Relaxed point defects in ZnLiN (F-43m)

Each is one defect in a periodic cell, named by the atoms that it adds and removes. Nearby atoms may have rearranged, and its site needn't be the most stable one. Unless it was free, the lattice is the bulk crystal's, which may come from another functional.

One N vacancy (Li64N63Zn64, charge +3), relaxed in r2SCAN:
191
Lattice="-9.7269 0 9.7269 0 9.7269 9.7269 -9.7269 9.7269 0" pbc="T T T"
Li -2.544 2.425 2.421
Li -4.874 4.857 2.43
Li -7.307 7.187 2.421
Zn -2.45 4.881 2.46
Zn -4.846 7.276 2.458
Li -9.802 9.656 2.511
Zn -7.087 9.517 2.644
Zn -0.212 2.642 2.65
N -3.654 3.64 3.647
N -6.083 6.068 3.647
N -8.511 8.521 3.634
N -10.927 10.938 3.637
Li -4.873 2.431 4.859
Zn -2.45 2.454 4.884
Li -7.301 4.858 4.858
Zn -4.869 4.859 4.863
Li -2.446 4.879 4.881
Zn -0.024 4.88 4.884
Zn -12.162 7.293 4.872
Li -9.732 7.292 4.873
Zn -7.274 7.278 4.883
Li -4.852 7.286 4.88
Li -12.168 9.726 4.875
Zn -9.727 9.729 4.915
Zn -4.848 9.704 4.883
Zn -7.297 12.161 4.916
Li -7.309 9.744 4.978
Li -9.714 12.149 4.982
N -6.083 3.639 6.078
N -8.509 6.072 6.082
N -3.648 6.075 6.084
N -10.942 8.506 6.081
N -6.082 8.51 6.089
N -13.376 10.94 6.083
N -8.51 10.939 6.109
N -10.94 13.367 6.09
Li -7.309 2.423 7.19
Zn -4.847 2.453 7.282
Zn -12.161 4.867 7.298
Li -9.731 4.876 7.291
Zn -7.273 4.879 7.282
Li -4.852 4.878 7.287
Zn -14.588 7.293 7.297
Li -12.161 7.299 7.299
Zn -9.73 7.299 7.303
Li -7.303 7.306 7.306
Zn -4.868 7.299 7.303
Li -2.445 7.286 7.288
Zn -0.02 7.28 7.284
Li -14.583 9.726 7.29
Zn -12.157 9.726 7.302
Li -9.729 9.729 7.322
Zn -7.297 9.729 7.345
Li -4.872 9.736 7.307
Zn -2.446 9.706 7.285
Li -12.152 12.156 7.306
Zn -9.727 12.158 7.347
Li -7.294 12.165 7.323
Zn -4.865 12.164 7.303
Zn -12.156 14.587 7.303
Li -9.722 14.587 7.307
Zn -7.292 14.59 7.303
N -8.512 3.624 8.532
N -10.942 6.071 8.516
N -6.083 6.08 8.518
N -13.378 8.507 8.517
N -8.516 8.509 8.518
N -3.651 8.511 8.518
N -15.823 10.938 8.531
N -10.939 10.933 8.519
N -6.081 10.944 8.519
N -13.369 13.367 8.518
N -8.505 13.368 8.519
N -10.939 15.798 8.518
Zn -7.083 2.64 9.522
Zn -0.208 9.515 9.524
Li -9.796 2.505 9.665
Li -12.168 4.877 9.729
Zn -9.726 4.905 9.733
Zn -4.849 4.879 9.709
Li -7.311 4.976 9.742
Li -14.583 7.291 9.727
Zn -12.155 7.3 9.729
Li -9.728 7.317 9.73
Zn -7.297 7.339 9.733
Li -4.871 7.306 9.735
Zn -2.447 7.28 9.712
Li -16.95 9.656 9.66
Zn -14.547 9.729 9.732
Li -12.139 9.73 9.729
Zn -9.726 9.728 9.734
Li -7.314 9.75 9.75
Zn -4.906 9.73 9.733
Li -2.541 9.746 9.742
Li -14.479 12.147 9.742
Zn -12.114 12.158 9.732
Zn -7.295 12.158 9.733
Li -4.883 12.163 9.73
Zn -2.473 12.159 9.735
Zn -9.726 14.547 9.732
Li -12.152 14.588 9.736
Li -7.295 14.574 9.729
Zn -4.868 14.587 9.73
Li -9.712 16.915 9.742
Zn -7.297 16.978 9.733
Li -9.707 12.143 9.751
N -10.928 3.627 10.946
N -13.374 6.074 10.949
N -8.512 6.095 10.946
N -15.821 8.518 10.947
N -10.939 8.51 10.941
N -13.353 10.937 10.946
N -8.51 10.938 10.948
N -3.667 10.94 10.946
N -15.822 13.352 10.949
N -6.083 13.366 10.941
N -13.374 15.802 10.945
N -8.509 15.78 10.945
N -10.925 18.249 10.946
N -6.081 8.51 10.952
N -10.938 13.367 10.951
Li -9.717 4.977 12.148
Li -14.482 9.74 12.148
Li -9.709 9.748 12.146
Li -7.314 12.144 12.144
Zn -7.299 4.909 12.159
Li -12.151 7.307 12.156
Zn -9.726 7.34 12.162
Li -7.295 7.32 12.163
Zn -4.866 7.3 12.166
Zn -12.115 9.729 12.161
Zn -7.296 9.729 12.163
Li -4.885 9.731 12.163
Zn -2.476 9.733 12.16
Li -16.95 12.235 12.238
Zn -14.546 12.157 12.158
Li -12.138 12.163 12.163
Zn -9.726 12.158 12.164
Zn -4.908 12.159 12.162
Zn -7.296 14.547 12.161
Li -14.584 14.603 12.168
Zn -12.155 14.589 12.166
Li -9.728 14.573 12.163
Li -12.165 17.022 12.168
Zn -9.723 16.978 12.158
N -10.94 6.081 13.375
N -13.368 8.509 13.375
N -8.505 8.511 13.376
N -15.822 10.941 13.361
N -10.938 10.943 13.376
N -6.083 10.934 13.375
N -18.235 13.354 13.364
N -13.376 13.368 13.377
N -8.515 13.365 13.374
N -15.807 15.8 13.378
N -10.94 15.804 13.376
N -13.371 18.236 13.377
Zn -12.155 7.299 14.59
Li -9.723 7.308 14.586
Zn -7.293 7.301 14.592
Li -12.15 9.735 14.586
Zn -9.725 9.729 14.553
Li -7.295 9.73 14.575
Zn -4.868 9.728 14.591
Li -14.584 12.166 14.601
Zn -12.154 12.163 14.592
Li -9.728 12.163 14.576
Zn -7.296 12.158 14.551
Li -17.019 14.604 14.602
Zn -14.587 14.595 14.599
Li -12.159 14.596 14.596
Zn -9.729 14.586 14.591
Li -14.591 17.028 14.595
N -10.938 8.511 15.807
N -13.372 10.937 15.811
N -8.51 10.939 15.791
N -15.805 13.37 15.809
N -10.94 13.367 15.814
N -18.239 15.804 15.811
N -13.374 15.801 15.81
N -15.808 18.236 15.815
Li -9.714 9.743 16.919
Zn -7.297 9.732 16.984
Li -12.166 12.166 17.02
Zn -9.723 12.158 16.986
Li -14.589 14.597 17.027
Li -17.018 17.021 17.019
N -13.37 13.368 18.244
N -15.807 15.805 18.244
N -10.922 10.941 18.261
N -18.237 18.249 18.259

One N vacancy (Li64N63Zn64, charge +1), relaxed in r2SCAN:
191
Lattice="-9.7269 0 9.7269 0 9.7269 9.7269 -9.7269 9.7269 0" pbc="T T T"
Zn -4.866 4.862 0.002
Li -2.46 2.435 2.428
Li -4.867 4.864 2.429
Zn -2.435 4.869 2.442
Li -7.298 7.268 2.427
Zn -4.86 7.294 2.442
Zn -0.036 2.466 2.468
Li -9.773 9.679 2.481
Zn -7.254 9.683 2.476
N -3.648 3.643 3.647
N -6.08 6.076 3.646
N -8.509 8.517 3.638
N -10.933 10.944 3.639
Li -4.867 2.437 4.858
Zn -2.434 2.441 4.867
Zn -9.723 4.862 4.86
Li -7.296 4.865 4.859
Zn -4.864 4.865 4.862
Li -2.436 4.872 4.865
Zn -0.01 4.868 4.866
Zn -12.158 7.295 4.863
Li -9.727 7.297 4.863
Zn -7.286 7.295 4.868
Li -4.86 7.296 4.865
Li -12.161 9.725 4.862
Zn -9.724 9.732 4.887
Li -7.299 9.735 4.894
Zn -4.86 9.717 4.867
Li -9.726 12.162 4.891
Zn -7.299 12.158 4.884
N -6.079 3.644 6.078
N -8.508 6.077 6.077
N -3.647 6.076 6.077
N -10.941 8.509 6.078
N -6.08 8.508 6.079
N -13.374 10.945 6.078
N -8.512 10.939 6.085
N -10.942 13.37 6.08
Li -7.298 2.436 7.269
Zn -4.858 2.442 7.29
Zn -12.158 4.862 7.295
Li -9.726 4.868 7.29
Zn -7.285 4.872 7.29
Li -4.86 4.872 7.288
Zn -2.431 4.865 7.295
Zn -14.591 7.295 7.294
Li -12.158 7.299 7.295
Zn -9.724 7.298 7.296
Li -7.296 7.303 7.297
Zn -4.864 7.298 7.295
Li -2.436 7.295 7.289
Zn -0.009 7.291 7.289
Li -14.59 9.726 7.29
Zn -12.156 9.732 7.297
Li -9.727 9.731 7.307
Zn -7.296 9.728 7.309
Li -4.868 9.733 7.295
Zn -2.439 9.717 7.288
Li -12.156 12.163 7.297
Zn -9.729 12.161 7.308
Li -7.296 12.162 7.306
Zn -4.865 12.158 7.295
Li -9.727 14.591 7.295
Zn -7.298 14.59 7.295
N -8.505 3.635 8.52
N -10.939 6.074 8.513
N -6.079 6.076 8.511
N -13.376 8.511 8.513
N -8.51 8.509 8.514
N -3.647 8.508 8.511
N -15.815 10.947 8.521
N -10.939 10.939 8.514
N -6.081 10.939 8.513
N -13.374 13.37 8.511
N -8.51 13.368 8.513
N -10.941 15.802 8.511
Li -9.77 2.476 9.685
Zn -7.261 2.466 9.694
Li -12.161 4.868 9.725
Zn -9.722 4.883 9.729
Li -7.298 4.891 9.725
Zn -4.858 4.871 9.717
Li -14.59 7.297 9.725
Zn -12.157 7.298 9.73
Li -9.727 7.31 9.726
Zn -7.296 7.306 9.727
Li -4.867 7.302 9.726
Zn -2.438 7.291 9.719
Li -16.978 9.682 9.684
Zn -14.57 9.735 9.729
Li -12.148 9.732 9.726
Zn -9.724 9.731 9.732
Li -7.3 9.735 9.733
Zn -4.876 9.728 9.727
Li -2.46 9.735 9.725
Zn -0.04 9.689 9.691
Li -14.566 12.162 9.726
Zn -12.148 12.16 9.726
Li -9.722 12.158 9.733
Zn -7.296 12.158 9.731
Li -4.873 12.162 9.727
Zn -2.449 12.157 9.73
Li -12.157 14.592 9.726
Zn -9.728 14.579 9.726
Li -7.297 14.583 9.727
Li -9.725 16.999 9.727
Zn -7.3 17.002 9.73
N -10.933 3.634 10.947
N -13.375 6.077 10.946
N -8.511 6.08 10.943
N -15.817 8.517 10.945
N -10.94 8.509 10.943
N -6.081 8.509 10.943
N -13.368 10.939 10.942
N -8.509 10.939 10.944
N -3.653 10.94 10.944
N -15.814 13.361 10.937
N -10.94 13.368 10.943
N -6.081 13.368 10.944
N -13.373 15.803 10.94
N -8.51 15.795 10.943
N -10.933 18.243 10.939
Li -9.727 4.892 12.154
Zn -7.299 4.88 12.153
Li -12.156 7.303 12.158
Zn -9.727 7.307 12.159
Li -7.296 7.309 12.157
Zn -4.866 7.298 12.156
Li -14.562 9.734 12.153
Zn -12.145 9.728 12.159
Li -9.722 9.736 12.154
Zn -7.297 9.73 12.158
Li -4.875 9.731 12.156
Zn -2.451 9.732 12.155
Li -16.978 12.202 12.206
Zn -14.574 12.157 12.153
Li -12.149 12.162 12.157
Zn -9.724 12.157 12.158
Li -7.3 12.157 12.155
Zn -4.875 12.161 12.16
Li -14.59 14.595 12.158
Zn -12.157 14.589 12.156
Li -9.727 14.582 12.156
Zn -7.294 14.578 12.16
Li -12.16 17.025 12.16
Zn -9.724 17.002 12.155
N -10.942 6.076 13.374
N -13.374 8.509 13.373
N -8.51 8.509 13.372
N -15.815 10.939 13.366
N -10.939 10.939 13.372
N -6.081 10.939 13.372
N -18.242 13.361 13.366
N -13.375 13.368 13.371
N -8.509 13.368 13.372
N -15.807 15.8 13.371
N -10.94 15.803 13.371
N -13.373 18.236 13.372
Zn -12.158 7.298 14.589
Li -9.727 7.303 14.585
Zn -7.297 7.297 14.588
Li -12.156 9.733 14.585
Zn -9.726 9.728 14.579
Li -7.297 9.732 14.58
Zn -4.866 9.732 14.586
Li -14.589 12.158 14.589
Zn -12.158 12.158 14.589
Li -9.726 12.162 14.58
Zn -7.294 12.161 14.58
Li -17.022 14.595 14.589
Zn -14.59 14.589 14.589
Li -12.157 14.592 14.588
Li -14.592 17.026 14.588
N -10.941 8.509 15.806
N -13.374 10.94 15.805
N -8.51 10.94 15.8
N -15.807 13.369 15.804
N -10.938 13.367 15.807
N -18.24 15.803 15.806
N -13.374 15.802 15.805
N -15.809 18.237 15.808
Li -9.726 9.735 16.997
Zn -7.299 9.734 17.005
Li -12.161 12.158 17.019
Zn -9.723 12.157 17.007
Li -14.592 14.593 17.021
Li -17.022 17.025 17.018
N -10.934 10.937 18.247
N -13.373 13.368 18.24
N -15.809 15.804 18.24
N -18.242 18.244 18.249

One N vacancy (Li64N63Zn64, charge +2, atomic moments summing to 0.5 μB), relaxed in r2SCAN:
191
Lattice="-9.7269 0 9.7269 0 9.7269 9.7269 -9.7269 9.7269 0" pbc="T T T"
Zn -4.867 4.862 0.003
Li -2.511 2.428 2.424
Li -4.87 4.861 2.431
Li -7.304 7.218 2.424
Zn -4.853 7.286 2.45
Zn -2.442 4.875 2.45
Li -9.759 9.696 2.471
Zn -0.144 2.574 2.58
Zn -7.15 9.581 2.581
N -3.65 3.641 3.649
N -6.081 6.073 3.649
N -8.51 8.517 3.641
N -10.932 10.94 3.642
Zn -4.866 0.002 4.865
Li -4.869 2.434 4.86
Zn -2.441 2.445 4.877
Zn -9.727 4.861 4.864
Li -7.298 4.862 4.86
Zn -4.865 4.862 4.865
Li -2.44 4.875 4.874
Zn -0.014 4.873 4.876
Zn -12.16 7.293 4.869
Li -9.729 7.293 4.871
Zn -7.281 7.287 4.877
Li -4.856 7.29 4.875
Zn -2.431 7.297 4.865
Li -12.166 9.726 4.871
Zn -9.727 9.728 4.892
Li -7.304 9.741 4.946
Zn -4.854 9.712 4.876
Li -9.717 12.153 4.946
Zn -7.295 12.161 4.892
N -6.081 3.642 6.082
N -8.508 6.076 6.083
N -3.648 6.075 6.085
N -10.939 8.509 6.081
N -6.082 8.511 6.086
N -13.374 10.943 6.084
N -8.51 10.939 6.094
N -10.938 13.367 6.086
Li -7.304 2.428 7.225
Zn -4.853 2.445 7.289
Zn -12.16 4.865 7.298
Li -9.729 4.873 7.291
Zn -7.281 4.876 7.288
Li -4.857 4.874 7.291
Zn -14.589 7.293 7.298
Li -12.16 7.299 7.298
Zn -9.728 7.298 7.3
Li -7.299 7.306 7.304
Zn -4.867 7.298 7.3
Li -2.44 7.29 7.291
Zn -0.014 7.285 7.288
Li -14.586 9.726 7.291
Zn -12.157 9.728 7.3
Li -9.727 9.731 7.311
Zn -7.298 9.73 7.331
Li -4.871 9.734 7.304
Zn -2.443 9.712 7.288
Li -12.153 12.16 7.303
Zn -9.725 12.157 7.331
Li -7.296 12.162 7.312
Zn -4.865 12.161 7.301
Zn -12.157 14.588 7.3
Li -9.725 14.588 7.303
Zn -7.295 14.59 7.301
N -8.509 3.632 8.526
N -10.94 6.072 8.517
N -6.082 6.079 8.518
N -13.378 8.51 8.518
N -8.515 8.509 8.518
N -3.651 8.51 8.517
N -15.817 10.942 8.527
N -10.94 10.934 8.518
N -6.081 10.942 8.518
N -13.37 13.367 8.518
N -8.507 13.368 8.518
N -10.939 15.799 8.518
Zn -7.151 2.575 9.589
Zn -0.145 9.581 9.588
Li -9.756 2.462 9.701
Li -12.166 4.874 9.727
Zn -9.727 4.885 9.729
Li -7.306 4.944 9.736
Zn -4.854 4.873 9.715
Li -14.586 7.294 9.727
Zn -12.158 7.298 9.729
Li -9.728 7.308 9.73
Zn -7.298 7.328 9.732
Li -4.87 7.305 9.731
Zn -2.442 7.286 9.716
Li -16.992 9.697 9.699
Zn -14.568 9.729 9.729
Li -12.149 9.731 9.73
Zn -9.727 9.727 9.735
Li -7.31 9.744 9.744
Zn -4.894 9.729 9.732
Li -2.511 9.741 9.735
Li -9.713 12.148 9.744
Li -14.512 12.153 9.738
Zn -12.127 12.157 9.732
Zn -7.295 12.159 9.733
Li -4.873 12.161 9.73
Zn -2.452 12.161 9.73
Li -12.153 14.588 9.731
Zn -9.726 14.56 9.731
Li -7.297 14.584 9.73
Li -9.717 16.946 9.737
Zn -7.296 17 9.73
N -10.932 3.633 10.948
N -13.375 6.075 10.949
N -8.51 6.085 10.947
N -15.817 8.518 10.949
N -10.941 8.508 10.944
N -13.363 10.939 10.947
N -8.51 10.939 10.949
N -3.657 10.939 10.947
N -15.816 13.36 10.948
N -10.939 13.368 10.95
N -6.081 13.368 10.944
N -13.373 15.802 10.943
N -8.51 15.791 10.947
N -10.932 18.244 10.947
N -6.081 8.509 10.95
Li -9.719 4.945 12.151
Zn -7.295 4.887 12.161
Li -12.154 7.305 12.158
Zn -9.725 7.327 12.16
Li -7.295 7.31 12.162
Zn -4.864 7.298 12.161
Li -14.511 9.739 12.152
Zn -12.127 9.73 12.159
Li -9.714 9.743 12.152
Zn -7.295 9.728 12.162
Li -4.874 9.731 12.161
Zn -2.456 9.729 12.162
Li -7.308 12.149 12.152
Li -16.992 12.19 12.196
Zn -14.567 12.161 12.161
Li -12.148 12.163 12.161
Zn -9.726 12.159 12.162
Zn -4.894 12.158 12.161
Li -14.585 14.6 12.164
Zn -12.157 14.59 12.161
Li -9.727 14.583 12.16
Zn -7.297 14.56 12.16
Li -12.164 17.021 12.164
Zn -9.727 16.997 12.161
N -10.94 6.078 13.376
N -13.371 8.51 13.377
N -8.507 8.509 13.378
N -15.816 10.941 13.368
N -10.94 10.941 13.377
N -6.081 10.936 13.378
N -18.237 13.36 13.369
N -13.376 13.368 13.376
N -8.513 13.368 13.377
N -15.808 15.8 13.377
N -10.939 15.804 13.375
N -13.371 18.236 13.376
Li -9.725 7.304 14.587
Zn -7.295 7.298 14.593
Li -12.154 9.734 14.587
Zn -9.725 9.729 14.567
Li -7.295 9.73 14.583
Li -14.585 12.161 14.598
Zn -12.156 12.16 14.593
Li -9.728 12.163 14.583
Zn -7.296 12.159 14.567
Li -17.02 14.601 14.599
Zn -14.589 14.592 14.596
Li -12.159 14.594 14.593
Li -14.591 17.026 14.593
N -10.941 8.509 15.808
N -13.374 10.938 15.811
N -8.51 10.939 15.8
N -15.808 13.367 15.809
N -10.94 13.368 15.814
N -18.24 15.802 15.812
N -13.374 15.801 15.811
N -15.808 18.236 15.815
Li -9.72 9.739 16.951
Zn -7.295 9.73 17.003
Li -12.164 12.161 17.019
Zn -9.726 12.161 17.004
Li -14.591 14.594 17.026
Li -17.021 17.022 17.02
N -13.371 13.367 18.245
N -15.81 15.805 18.246
N -10.931 10.938 18.253
N -18.24 18.246 18.254

One N vacancy (Li27N26Zn27, charge +3), relaxed in HSE06:
80
Lattice="-7.2952 0 7.2952 0 7.2952 7.2952 -7.2952 7.2952 0" pbc="T T T"
Li -2.547 2.415 2.394
Li -4.879 4.746 2.394
Zn -2.431 4.864 2.461
Li -7.373 7.213 2.504
Zn -0.233 2.665 2.673
Zn -4.63 7.062 2.672
N -3.654 3.642 3.653
N -6.08 6.096 3.651
N -8.495 8.51 3.651
Li -4.882 2.413 4.736
Li -7.302 4.864 4.841
Li -9.724 7.284 4.84
Zn -2.431 2.455 4.861
Zn -9.726 4.863 4.867
Zn -4.838 4.865 4.861
Li -2.43 4.863 4.857
Zn -0.024 4.861 4.861
Zn -7.293 7.296 4.897
Zn -2.432 7.272 4.861
Zn -4.865 9.726 4.897
Li -4.884 7.317 4.973
Li -7.274 9.704 4.973
N -6.083 3.635 6.109
N -8.509 6.081 6.096
N -3.656 6.088 6.101
N -10.953 8.507 6.109
N -6.079 8.511 6.107
N -8.501 10.933 6.102
Zn -4.625 2.67 7.065
Zn -0.237 7.057 7.065
Li -7.368 2.508 7.207
Li -12.084 7.219 7.207
Li -9.727 4.864 7.282
Zn -7.293 4.893 7.289
Zn -2.431 4.864 7.278
Li -4.887 4.984 7.297
Zn -9.697 7.297 7.289
Li -7.302 7.287 7.277
Zn -4.901 7.334 7.335
Li -2.549 7.32 7.297
Li -9.608 9.703 7.297
Zn -7.256 9.688 7.336
Li -4.855 9.735 7.276
Zn -2.46 9.725 7.288
Li -7.27 12.038 7.297
Zn -4.863 12.128 7.289
N -8.496 3.633 8.521
N -10.957 6.096 8.52
N -6.077 6.09 8.525
N -8.5 8.512 8.525
N -3.657 8.51 8.524
N -10.955 10.93 8.525
N -6.079 10.932 8.525
N -8.497 13.387 8.525
Zn -4.862 4.895 9.719
Li -7.278 4.981 9.689
Li -9.611 7.312 9.69
Zn -7.253 7.337 9.687
Li -4.853 7.286 9.725
Zn -2.462 7.295 9.717
Zn -9.695 9.727 9.719
Li -7.304 9.736 9.725
Zn -4.904 9.685 9.687
Zn -7.295 12.126 9.719
Li -9.726 12.158 9.733
Li -12.079 9.81 9.799
N -8.503 6.086 10.948
N -10.959 8.512 10.946
N -6.079 8.511 10.948
N -13.372 10.926 10.946
N -8.51 10.942 10.958
N -10.942 13.375 10.957
Li -7.275 7.313 12.031
Zn -4.862 7.296 12.129
Li -9.728 9.737 12.135
Zn -7.295 9.726 12.129
Li -12.15 12.157 12.136
N -8.499 8.514 13.403
N -10.943 10.941 13.391
N -13.369 13.386 13.404

One N vacancy (Li27N26Zn27, charge +2, atomic moments summing to 0.4 μB), relaxed in HSE06:
80
Lattice="-7.2952 0 7.2952 0 7.2952 7.2952 -7.2952 7.2952 0" pbc="T T T"
Li -2.522 2.421 2.398
Li -4.873 4.771 2.397
Zn -2.431 4.864 2.458
Li -7.324 7.261 2.462
Zn -0.17 2.602 2.605
Zn -4.692 7.124 2.605
N -3.652 3.643 3.654
N -6.078 6.091 3.654
N -8.499 8.513 3.654
Li -4.875 2.42 4.767
Li -7.297 4.863 4.843
Li -9.726 7.288 4.842
Zn -2.43 2.45 4.859
Zn -9.726 4.863 4.871
Zn -4.843 4.865 4.859
Li -2.431 4.864 4.858
Zn -0.019 4.862 4.859
Zn -7.295 7.295 4.88
Li -4.878 7.311 4.945
Zn -2.432 7.276 4.859
Li -7.279 9.711 4.945
Zn -4.863 9.727 4.88
N -6.078 3.643 6.101
N -8.51 6.08 6.094
N -3.655 6.087 6.099
N -10.946 8.513 6.1
N -6.079 8.511 6.102
N -8.502 10.935 6.099
Zn -4.701 2.593 7.137
Zn -0.161 7.133 7.137
Li -7.322 2.463 7.261
Li -9.726 4.864 7.294
Zn -7.295 4.875 7.287
Zn -2.431 4.864 7.282
Li -4.88 4.951 7.288
Li -12.13 7.264 7.26
Zn -9.716 7.295 7.287
Li -7.306 7.283 7.272
Zn -4.891 7.324 7.327
Li -2.517 7.312 7.288
Li -9.64 9.71 7.288
Zn -7.266 9.698 7.327
Li -4.851 9.738 7.271
Zn -2.441 9.727 7.287
Li -7.277 12.071 7.288
Zn -4.862 12.147 7.287
N -8.504 3.641 8.52
N -10.948 6.086 8.52
N -6.077 6.085 8.525
N -8.505 8.512 8.525
N -3.652 8.51 8.525
N -10.95 10.935 8.519
N -6.079 10.937 8.525
N -8.502 13.383 8.519
Zn -4.862 4.878 9.72
Li -7.284 4.956 9.692
Li -9.635 7.306 9.693
Zn -7.259 7.331 9.695
Li -4.847 7.28 9.73
Zn -2.444 7.295 9.719
Zn -9.713 9.727 9.719
Li -7.31 9.742 9.73
Zn -4.898 9.691 9.695
Zn -7.295 12.144 9.719
Li -9.726 12.158 9.735
Li -12.128 9.761 9.757
N -8.505 6.084 10.949
N -10.953 8.509 10.949
N -13.374 10.932 10.949
N -6.079 8.511 10.955
N -8.512 10.944 10.958
N -10.94 13.373 10.958
Li -7.282 7.307 12.062
Zn -4.861 7.295 12.148
Li -9.726 9.733 12.138
Zn -7.295 9.727 12.149
Li -12.155 12.159 12.137
N -8.506 8.509 13.396
N -10.942 10.942 13.389
N -13.373 13.379 13.396

One N vacancy (Li27N26Zn27, charge +1), relaxed in HSE06:
80
Lattice="-7.2952 0 7.2952 0 7.2952 7.2952 -7.2952 7.2952 0" pbc="T T T"
Li -2.461 2.426 2.405
Li -4.868 4.829 2.405
Zn -2.432 4.863 2.448
Zn -0.055 2.486 2.486
Li -7.341 7.243 2.485
Zn -4.806 7.238 2.489
N -3.648 3.648 3.658
N -6.079 6.088 3.653
N -8.501 8.513 3.652
Li -4.867 2.43 4.828
Li -7.295 4.863 4.845
Li -9.727 7.289 4.845
Zn -2.43 2.441 4.857
Zn -9.726 4.863 4.874
Zn -4.852 4.865 4.858
Li -2.431 4.864 4.856
Zn -0.01 4.863 4.857
Zn -7.292 7.298 4.883
Li -4.869 7.303 4.885
Zn -2.432 7.286 4.856
Li -7.288 9.721 4.883
Zn -4.866 9.726 4.882
N -6.076 3.645 6.098
N -8.508 6.082 6.094
N -3.65 6.082 6.094
N -10.945 8.516 6.097
N -6.078 8.511 6.1
N -8.507 10.94 6.093
Li -7.339 2.485 7.249
Zn -4.823 2.469 7.257
Li -9.727 4.863 7.301
Zn -7.292 4.879 7.289
Li -4.869 4.887 7.278
Zn -2.431 4.863 7.291
Li -12.112 7.244 7.251
Zn -9.714 7.299 7.289
Li -7.291 7.3 7.289
Zn -4.867 7.3 7.303
Li -2.453 7.299 7.276
Zn -0.037 7.261 7.26
Li -9.702 9.722 7.277
Zn -7.288 9.723 7.302
Li -4.864 9.723 7.287
Zn -2.442 9.723 7.29
Li -7.291 12.139 7.277
Zn -4.866 12.144 7.29
N -8.506 3.644 8.518
N -10.946 6.083 8.519
N -6.078 6.083 8.526
N -8.507 8.511 8.525
N -3.65 8.511 8.525
N -10.95 10.935 8.514
N -6.078 10.939 8.525
N -8.502 13.382 8.515
Li -7.29 4.895 9.699
Zn -4.865 4.881 9.717
Li -9.695 7.298 9.698
Zn -7.285 7.304 9.721
Li -4.866 7.297 9.713
Zn -2.448 7.296 9.715
Zn -9.708 9.724 9.716
Li -7.289 9.722 9.712
Zn -4.871 9.716 9.72
Zn -7.294 12.139 9.716
Li -9.727 12.157 9.739
Li -12.11 9.777 9.778
N -10.952 8.508 10.948
N -13.375 10.933 10.948
N -8.51 6.079 10.953
N -6.079 8.511 10.957
N -8.512 10.943 10.957
N -10.941 13.374 10.957
Li -7.291 7.298 12.127
Zn -4.865 7.298 12.147
Li -9.726 9.733 12.142
Zn -7.292 9.725 12.147
Li -12.156 12.161 12.141
N -8.507 8.506 13.392
N -10.943 10.94 13.39
N -13.377 13.377 13.393
